Relaxed surfaces of Cu2CdGeTe2Se2 (Fmm2)

Miller indices refer to the conventional cell with roughly a = 8.4 Å, b = 8.4 Å, c = 11.6 Å. A slab's termination, or an adsorbate's site, needn't be the most stable one. Unless it was free, the lattice is the bulk crystal's, which may come from another functional.

A (001) slab (3 Cd, 6 Cu, 3 Ge, 6 Se and 6 Te atoms), relaxed in r2SCAN with the first 14 atoms held:
24
Lattice="5.9891 0 0 0.0333 5.989 0 0 0 31.6521" pbc="T T F"
Te 1.431 1.423 11.511
Te 4.591 4.566 11.511
Cu 2.995 0 12.947
Cu 0.017 2.995 12.947
Se 4.372 1.626 14.125
Se 1.65 4.363 14.125
Cd 0 0 15.557
Ge 3.011 2.995 15.62
Te 1.58 1.571 17.268
Te 4.442 4.418 17.268
Cu 2.995 0 18.705
Cu 0.017 2.995 18.705
Se 4.628 1.368 19.883
Se 1.394 4.621 19.883
Cu 2.995 0 8.294
Se 4.742 1.41 8.334
Se 1.281 4.579 8.334
Cd 3.011 2.995 9.749
Ge 0 0 9.86
Ge 0 0 21.363
Cd 3.011 2.995 21.371
Te 1.21 1.583 23.059
Te 4.812 4.406 23.059
Cu 2.995 0 23.201

A (001) slab (3 Cd, 6 Cu, 3 Ge, 6 Se and 6 Te atoms), relaxed in r2SCAN with the first 12 atoms held:
24
Lattice="5.9891 0 0 0.0333 5.989 0 0 0 30.2158" pbc="T T F"
Te 1.431 1.423 11.511
Te 4.591 4.566 11.511
Cu 2.995 0 12.947
Cu 0.017 2.995 12.947
Se 4.372 1.626 14.125
Se 1.65 4.363 14.125
Cd 0 0 15.557
Ge 3.011 2.995 15.62
Te 1.58 1.571 17.268
Te 4.442 4.418 17.268
Cu 2.995 0 18.705
Cu 0.017 2.995 18.705
Cu 2.995 0 7.533
Cu 0.017 2.995 7.533
Se 4.49 1.508 8.166
Se 1.533 4.481 8.166
Ge 0 0 9.764
Cd 3.011 2.995 9.868
Se 4.631 1.366 19.854
Se 1.392 4.623 19.854
Ge 0 0 21.378
Cd 3.011 2.995 21.381
Te 1.401 1.393 22.998
Te 4.622 4.596 22.998

A (100) slab (3 Cd, 6 Cu, 3 Ge, 6 Se and 6 Te atoms), relaxed in r2SCAN with the first 8 atoms held:
24
Lattice="7.1402 0 0 -2.1445 6.8105 0 0 0 25.1019" pbc="T T F"
Te 3.864 2.403 11.437
Cu -0.869 3.256 11.542
Cu 1.629 6.661 11.542
Te -0.778 5.808 11.647
Se -0.027 2.413 13.665
Cd 2.484 3.415 13.665
Se 2.686 6.111 13.665
Ge -2.107 6.783 13.665
Te -0.859 5.868 6.798
Te 3.791 2.457 7.258
Cu 3.326 0.005 7.902
Cu 5.99 3.636 7.902
Cd -1.967 6.68 9.172
Ge 2.564 3.356 9.356
Se 0.242 2.61 9.508
Se 2.579 5.796 9.508
Te -0.792 5.819 15.72
Cu -0.929 3.235 15.778
Cu 1.631 6.725 15.778
Te 3.78 2.465 15.967
Cd 6.685 0.334 17.456
Se 0.094 2.839 17.911
Se 2.316 5.869 17.911
Ge 2.502 3.402 18.185

A (101) slab (3 Cd, 6 Cu, 3 Ge, 6 Se and 6 Te atoms), relaxed in r2SCAN with the first 8 atoms held:
24
Lattice="7.1541 0 0 0 8.4463 0 0 0 22.2247" pbc="T T F"
Se 5.58 1.93 10.608
Se 5.58 6.517 10.608
Te 2.278 4.223 10.68
Te 2.153 0 10.849
Ge 6.783 0 11.495
Cd 6.732 4.223 11.457
Cu 3.371 2.112 11.617
Cu 3.371 6.335 11.617
Te 4.885 0 7.041
Te 4.644 4.223 7.23
Se 0.935 2.302 7.253
Se 0.935 6.144 7.253
Cd 2.238 0 7.922
Ge 2.135 4.223 8.05
Cu 5.842 2.117 8.15
Cu 5.842 6.33 8.15
Se 3.092 2.374 14.024
Se 3.092 6.072 14.024
Cd 4.061 0 14.249
Te 6.839 0 14.175
Te 6.535 4.223 14.335
Cu 0.812 2.213 14.356
Cu 0.812 6.233 14.356
Ge 4.073 4.223 15.469

A (113) slab (4 Cd, 8 Cu, 4 Ge, 8 Se and 8 Te atoms), relaxed in r2SCAN with the first 11 atoms held:
32
Lattice="5.9891 0 0 2.9446 10.6701 0 0 0 26.9448" pbc="T T F"
Te 1.431 2.823 11.596
Cu 2.995 4.796 12.037
Se 7.606 6.801 12.152
Ge 2.978 8.759 12.672
Te 4.591 0.177 13.292
Cu 6.006 2.275 13.653
Se 4.372 4.062 13.907
Cd 5.989 6.204 14.234
Te 4.409 8.45 14.828
Cu 5.972 10.424 15.269
Se 1.65 1.758 15.383
Se 1.275 3.419 7.546
Te 7.015 8.05 7.844
Cu 2.945 2.064 8.241
Cd 2.31 5.735 8.471
Se 4.775 0.946 8.952
Cu 2.59 9.288 9.27
Ge 5.892 3.063 9.488
Te 4.597 5.278 10.072
Cu 6.268 7.306 10.168
Se 4.406 8.997 10.705
Cd 2.987 0.542 10.983
Ge 3.034 3.688 15.917
Te 1.617 5.815 16.492
Cu 3.06 7.887 16.93
Se 7.446 9.734 17.095
Cd 6.098 1.37 17.583
Cu 5.534 5.527 17.821
Te 4.271 3.395 18.177
Ge 5.612 9.447 18.537
Se 4.548 7.406 18.762
Te 1.636 0.615 19.832
